Relaxed point defects in Cs2SrP2O6 (R-3m)

Each is one defect in a periodic cell, named by the atoms that it adds and removes. Nearby atoms may have rearranged, and its site needn't be the most stable one. Unless it was free, the lattice is the bulk crystal's, which may come from another functional.

One O vacancy (Cs12O35P12Sr6), relaxed in r2SCAN:
65
Lattice="-3.0919 -8.9257 5.8641 -9.2758 1.7851 5.8641 -18.5516 0 0" pbc="T T T"
Sr -18.483 -0.036 0.038
Sr -12.349 -0.001 0.004
O -16.711 -1.056 1.391
O -14.161 -1.057 1.39
O -10.529 -1.057 1.385
O -7.978 -1.057 1.387
O -4.346 -1.058 1.394
O -1.799 -1.044 1.358
P -15.434 -1.797 1.83
P -9.253 -1.791 1.831
P -3.065 -1.789 1.821
Cs -9.212 -5.379 4.028
Cs -3.083 -5.346 4.021
P -21.611 -1.789 4.029
P -15.438 -1.798 4.033
P -9.262 -1.778 4.036
Cs -12.364 -0.008 4.023
Cs -6.156 -0.018 4.016
Cs -15.444 -5.371 4.062
Cs -18.525 -0.009 4.056
O -18.554 -5.684 4.486
O -12.341 -5.681 4.453
O -6.154 -5.663 4.497
O -22.888 -2.526 4.465
O -20.338 -2.529 4.471
O -16.712 -2.535 4.473
O -14.16 -2.532 4.469
O -10.537 -2.512 4.478
O -7.987 -2.503 4.49
O -21.612 -0.317 4.47
O -15.438 -0.326 4.475
O -9.269 -0.297 4.466
Sr -18.52 -3.585 5.875
Sr -12.35 -3.586 5.86
Sr -6.166 -3.595 5.853
O -21.639 -6.842 7.218
O -20.35 -4.641 7.236
O -16.702 -4.633 7.249
O -24.714 -1.481 7.248
O -12.336 -1.476 7.247
O -15.422 -6.843 7.264
O -9.264 -6.833 7.257
O -22.901 -4.628 7.252
O -14.147 -4.637 7.26
O -10.54 -4.625 7.26
O -7.989 -4.623 7.268
O -18.529 -1.48 7.26
Cs -12.338 -7.157 7.637
Cs -24.733 -7.136 7.701
Cs -18.506 -7.133 7.723
P -21.627 -5.372 7.678
P -15.428 -5.367 7.731
P -9.265 -5.362 7.701
Cs -27.804 -1.805 7.705
Cs -21.619 -1.803 7.695
Cs -15.435 -1.808 7.707
P -27.829 -5.369 9.905
P -21.619 -5.37 9.884
P -15.346 -5.414 9.99
O -29.113 -6.105 10.332
O -22.896 -6.102 10.33
O -20.347 -6.107 10.331
O -26.56 -6.11 10.355
O -16.716 -6.114 10.359
Sr -18.509 -7.141 11.716
